Relaxed surfaces of BaB4O7 (Pnma)

Miller indices refer to the conventional cell with roughly a = 9.0 Å, b = 11.0 Å, c = 4.3 Å. A slab's termination, or an adsorbate's site, needn't be the most stable one. Unless it was free, the lattice is the bulk crystal's, which may come from another functional.

A (101) slab (32 B, 8 Ba and 56 O atoms), relaxed in r2SCAN:
96
Lattice="9.9892 0 0 0 10.9972 0 0 0 23.0742" pbc="T T F"
O 3.306 6.588 8.047
O 3.306 9.908 8.047
O 7.679 2.749 8.095
O 1.018 6.083 8.202
O 1.018 10.413 8.202
B 2.326 5.665 8.28
Ba 7.238 8.248 8.273
B 2.326 10.831 8.28
O 9.223 0.995 8.5
O 9.223 4.504 8.5
B 8.007 1.521 8.691
B 8.007 3.978 8.691
O 2.574 1.097 8.764
O 2.574 4.402 8.764
O 5.505 5.955 8.9
O 5.505 10.541 8.9
O 4.815 8.248 8.988
B 0.012 5.572 9.12
B 4.342 6.83 9.051
B 4.342 9.666 9.051
B 0.012 10.924 9.12
Ba 4.803 2.749 9.246
O 7.096 1.094 9.625
O 7.096 4.404 9.625
O 9.243 6.711 9.573
O 9.243 9.785 9.573
Ba 1.564 8.248 9.816
B 6.329 5.585 10.015
B 6.329 10.911 10.015
B 2.037 1.416 10.09
B 2.037 4.083 10.09
O 1.558 2.749 10.222
O 0.768 0.508 10.358
O 0.768 4.991 10.358
O 3.744 6.621 10.409
O 3.744 9.874 10.409
O 7.078 6.706 10.53
O 7.078 9.789 10.53
B 8.496 6.9 10.809
B 8.496 9.595 10.809
O 3.099 1.162 11.056
O 3.099 4.337 11.056
O 5.398 0.414 11.213
Ba 9.09 2.749 11.205
O 5.398 5.084 11.213
B 3.903 0.002 11.264
B 3.903 5.497 11.264
O 8.711 8.248 11.336
O 5.699 2.749 11.738
B 0.518 5.5 11.81
B 0.518 10.996 11.81
O 9.012 5.913 11.861
Ba 5.32 8.248 11.869
O 9.012 10.583 11.861
O 1.322 6.66 12.018
O 1.322 9.836 12.018
B 5.915 1.402 12.266
B 5.915 4.097 12.266
O 7.333 1.208 12.544
O 7.333 4.291 12.544
O 0.678 1.123 12.665
O 0.678 4.376 12.665
O 3.653 6.006 12.716
O 3.653 10.489 12.716
O 2.863 8.248 12.852
B 2.385 6.914 12.985
B 2.385 9.581 12.985
B 8.081 0.086 13.059
B 8.081 5.412 13.059
Ba 2.857 2.749 13.258
O 7.314 6.593 13.449
O 7.314 9.903 13.449
O 5.168 1.213 13.501
O 5.168 4.286 13.501
Ba 9.608 8.248 13.828
B 4.409 0.073 13.954
B 0.079 1.331 14.023
B 0.079 4.168 14.023
B 4.409 5.426 13.954
O 9.596 2.749 14.086
O 8.906 0.456 14.175
O 8.906 5.043 14.175
O 1.847 6.595 14.31
O 1.847 9.901 14.31
B 6.404 7.02 14.383
B 6.404 9.476 14.383
O 5.187 6.494 14.574
O 5.187 10.002 14.574
B 2.095 0.166 14.794
Ba 7.173 2.749 14.801
B 2.095 5.332 14.794
O 3.403 0.584 14.872
O 3.403 4.915 14.872
O 1.115 1.089 15.027
O 1.115 4.409 15.027
O 6.732 8.248 14.979

A (101) slab with NH3 added as an adsorbate (32 B, 8 Ba, 3 H, 1 N and 56 O atoms), relaxed in r2SCAN with the first 48 atoms held:
100
Lattice="9.9892 0 0 0 10.9972 0 0 0 23.0742" pbc="T T F"
O 7.679 2.749 6.845
O 3.306 6.588 6.797
O 3.306 9.908 6.797
B 2.326 5.665 7.03
O 1.018 6.083 6.952
Ba 7.238 8.248 7.023
O 1.018 10.413 6.952
B 2.326 10.831 7.03
O 9.223 0.995 7.25
O 9.223 4.504 7.25
B 8.007 1.521 7.441
B 8.007 3.978 7.441
O 2.574 1.097 7.514
O 2.574 4.402 7.514
O 5.505 5.955 7.65
O 5.505 10.541 7.65
O 4.815 8.248 7.738
B 4.342 6.83 7.801
B 4.342 9.666 7.801
B 0.012 5.572 7.87
B 0.012 10.924 7.87
Ba 4.803 2.749 7.996
O 9.243 6.711 8.323
O 9.243 9.785 8.323
O 7.096 1.094 8.375
O 7.096 4.404 8.375
Ba 1.564 8.248 8.566
B 2.037 1.416 8.84
B 2.037 4.083 8.84
B 6.329 5.585 8.765
B 6.329 10.911 8.765
O 1.558 2.749 8.972
O 0.768 0.508 9.108
O 0.768 4.991 9.108
O 3.744 6.621 9.159
O 3.744 9.874 9.159
O 7.078 6.706 9.28
O 7.078 9.789 9.28
B 8.496 6.9 9.559
B 8.496 9.595 9.559
O 3.099 1.162 9.806
O 3.099 4.337 9.806
B 3.903 0.002 10.014
O 5.398 0.414 9.963
Ba 9.09 2.749 9.955
O 5.398 5.084 9.963
B 3.903 5.497 10.014
O 8.711 8.248 10.086
O 5.7 2.749 10.49
B 0.517 5.503 10.561
O 9.014 5.914 10.611
Ba 5.324 8.248 10.619
O 9.014 10.582 10.611
B 0.517 10.993 10.561
O 1.322 6.664 10.768
O 1.322 9.832 10.768
B 5.918 1.402 11.019
B 5.918 4.096 11.02
O 7.331 1.203 11.295
O 7.331 4.296 11.295
O 0.685 1.119 11.415
O 0.685 4.38 11.415
O 3.648 6.004 11.468
O 3.649 10.491 11.469
O 2.866 8.248 11.604
B 2.383 6.916 11.733
B 2.384 9.579 11.734
B 8.082 0.09 11.814
B 8.082 5.408 11.815
Ba 2.851 2.75 11.981
O 5.16 1.211 12.25
O 5.159 4.287 12.25
O 7.32 6.594 12.206
O 7.319 9.901 12.206
Ba 9.604 8.247 12.577
B 4.412 0.07 12.701
B 4.411 5.428 12.701
B 0.08 1.337 12.773
O 9.612 2.749 12.833
B 0.08 4.162 12.773
O 8.914 0.454 12.923
O 8.914 5.044 12.924
O 1.845 6.596 13.06
B 6.406 7.02 13.135
B 6.406 9.476 13.135
O 1.846 9.899 13.061
O 5.186 6.497 13.32
O 5.187 10 13.322
B 2.091 0.163 13.545
B 2.091 5.335 13.545
O 3.404 0.577 13.633
Ba 7.147 2.749 13.6
O 3.405 4.922 13.634
O 6.729 8.248 13.735
O 1.12 1.09 13.782
O 1.12 4.409 13.782
H 4.298 1.932 15.069
H 4.294 3.554 15.066
N 4.833 2.745 15.378
H 4.786 2.747 16.39

A (101) slab (32 B, 8 Ba and 56 O atoms), relaxed in HSE06+D4 with the first 48 atoms held:
96
Lattice="9.9892 0 0 0 10.9972 0 0 0 23.0742" pbc="T T F"
O 7.679 2.749 6.845
O 3.306 6.588 6.797
O 3.306 9.908 6.797
B 2.326 5.665 7.03
O 1.018 6.083 6.952
Ba 7.238 8.248 7.023
O 1.018 10.413 6.952
B 2.326 10.831 7.03
O 9.223 0.995 7.25
O 9.223 4.504 7.25
B 8.007 1.521 7.441
B 8.007 3.978 7.441
O 2.574 1.097 7.514
O 2.574 4.402 7.514
O 5.505 5.955 7.65
O 5.505 10.541 7.65
O 4.815 8.248 7.738
B 4.342 6.83 7.801
B 4.342 9.666 7.801
B 0.012 5.572 7.87
B 0.012 10.924 7.87
Ba 4.803 2.749 7.996
O 9.243 6.711 8.323
O 9.243 9.785 8.323
O 7.096 1.094 8.375
O 7.096 4.404 8.375
Ba 1.564 8.248 8.566
B 2.037 1.416 8.84
B 2.037 4.083 8.84
B 6.329 5.585 8.765
B 6.329 10.911 8.765
O 1.558 2.749 8.972
O 0.768 0.508 9.108
O 0.768 4.991 9.108
O 3.744 6.621 9.159
O 3.744 9.874 9.159
O 7.078 6.706 9.28
O 7.078 9.789 9.28
B 8.496 6.9 9.559
B 8.496 9.595 9.559
O 3.099 1.162 9.806
O 3.099 4.337 9.806
B 3.903 0.002 10.014
O 5.398 0.414 9.963
Ba 9.09 2.749 9.955
O 5.398 5.084 9.963
B 3.903 5.497 10.014
O 8.711 8.248 10.086
B 0.515 -0.001 10.54
O 5.709 2.749 10.468
B 0.515 5.499 10.54
O 9.014 5.914 10.599
Ba 5.309 8.248 10.596
O 9.014 10.582 10.599
O 1.32 6.657 10.75
O 1.32 9.838 10.75
B 5.912 1.402 10.997
B 5.912 4.097 10.997
O 7.328 1.203 11.276
O 7.328 4.296 11.276
O 0.674 1.123 11.391
O 0.674 4.376 11.391
O 3.651 6.01 11.444
O 3.651 10.486 11.444
O 2.859 8.248 11.567
B 2.385 6.915 11.707
B 2.385 9.581 11.707
B 8.087 0.088 11.787
B 8.087 5.411 11.787
Ba 2.854 2.749 11.985
O 5.157 1.221 12.222
O 5.157 4.278 12.222
O 7.335 6.59 12.187
O 7.335 9.906 12.187
Ba 9.62 8.248 12.547
B 4.407 0.077 12.669
B 0.084 1.332 12.74
B 0.084 4.166 12.74
B 4.407 5.422 12.669
O 9.61 2.749 12.805
O 8.908 0.472 12.895
O 8.908 5.027 12.895
O 1.853 6.6 13.03
O 1.853 9.896 13.03
B 6.404 7.016 13.093
B 6.404 9.48 13.093
O 5.193 6.484 13.275
O 5.193 10.012 13.275
B 2.097 0.162 13.505
Ba 7.188 2.749 13.497
B 2.097 5.337 13.505
O 3.4 0.581 13.582
O 3.4 4.918 13.582
O 1.119 1.082 13.739
O 1.119 4.417 13.739
O 6.711 8.248 13.682

A (101) slab with NH3 added as an adsorbate (32 B, 8 Ba, 3 H, 1 N and 56 O atoms), relaxed in HSE06+D4 with the first 48 atoms held:
100
Lattice="9.9892 0 0 0 10.9972 0 0 0 23.0742" pbc="T T F"
O 7.679 2.749 6.845
O 3.306 6.588 6.797
O 3.306 9.908 6.797
B 2.326 5.665 7.03
O 1.018 6.083 6.952
Ba 7.238 8.248 7.023
O 1.018 10.413 6.952
B 2.326 10.831 7.03
O 9.223 0.995 7.25
O 9.223 4.504 7.25
B 8.007 1.521 7.441
B 8.007 3.978 7.441
O 2.574 1.097 7.514
O 2.574 4.402 7.514
O 5.505 5.955 7.65
O 5.505 10.541 7.65
O 4.815 8.248 7.738
B 4.342 6.83 7.801
B 4.342 9.666 7.801
B 0.012 5.572 7.87
B 0.012 10.924 7.87
Ba 4.803 2.749 7.996
O 9.243 6.711 8.323
O 9.243 9.785 8.323
O 7.096 1.094 8.375
O 7.096 4.404 8.375
Ba 1.564 8.248 8.566
B 2.037 1.416 8.84
B 2.037 4.083 8.84
B 6.329 5.585 8.765
B 6.329 10.911 8.765
O 1.558 2.749 8.972
O 0.768 0.508 9.108
O 0.768 4.991 9.108
O 3.744 6.621 9.159
O 3.744 9.874 9.159
O 7.078 6.706 9.28
O 7.078 9.789 9.28
B 8.496 6.9 9.559
B 8.496 9.595 9.559
O 3.099 1.162 9.806
O 3.099 4.337 9.806
B 3.903 0.002 10.014
O 5.398 0.414 9.963
Ba 9.09 2.749 9.955
O 5.398 5.084 9.963
B 3.903 5.497 10.014
O 8.711 8.248 10.086
O 5.709 2.749 10.469
B 0.515 5.502 10.542
B 0.515 10.994 10.542
O 9.016 5.915 10.599
Ba 5.313 8.248 10.596
O 9.016 10.581 10.599
O 1.321 6.661 10.75
O 1.321 9.835 10.75
B 5.915 1.403 11.001
B 5.915 4.095 11.001
O 7.327 1.199 11.278
O 7.327 4.299 11.277
O 0.68 1.12 11.391
O 0.681 4.379 11.391
O 3.648 6.008 11.447
O 3.648 10.488 11.446
O 2.862 8.248 11.572
B 2.385 6.915 11.707
B 2.385 9.58 11.707
B 8.087 0.091 11.791
B 8.088 5.407 11.791
Ba 2.845 2.748 11.954
O 5.149 1.22 12.219
O 5.149 4.277 12.218
O 7.337 6.592 12.19
O 7.337 9.904 12.191
Ba 9.616 8.249 12.544
B 4.411 0.075 12.666
B 0.083 1.338 12.739
B 0.083 4.161 12.739
B 4.41 5.422 12.666
O 9.622 2.749 12.801
O 8.915 0.468 12.895
O 8.915 5.03 12.895
O 1.853 6.598 13.03
O 1.852 9.898 13.03
B 6.407 7.014 13.095
B 6.406 9.479 13.095
O 5.195 6.48 13.277
O 5.193 10.011 13.275
B 2.095 0.162 13.506
B 2.094 5.337 13.507
O 3.404 0.576 13.595
Ba 7.162 2.75 13.552
O 3.403 4.921 13.594
O 1.125 1.085 13.742
O 1.124 4.414 13.742
O 6.709 8.247 13.687
H 4.315 1.942 15.008
H 4.315 3.565 15.004
N 4.85 2.754 15.312
H 4.813 2.757 16.324
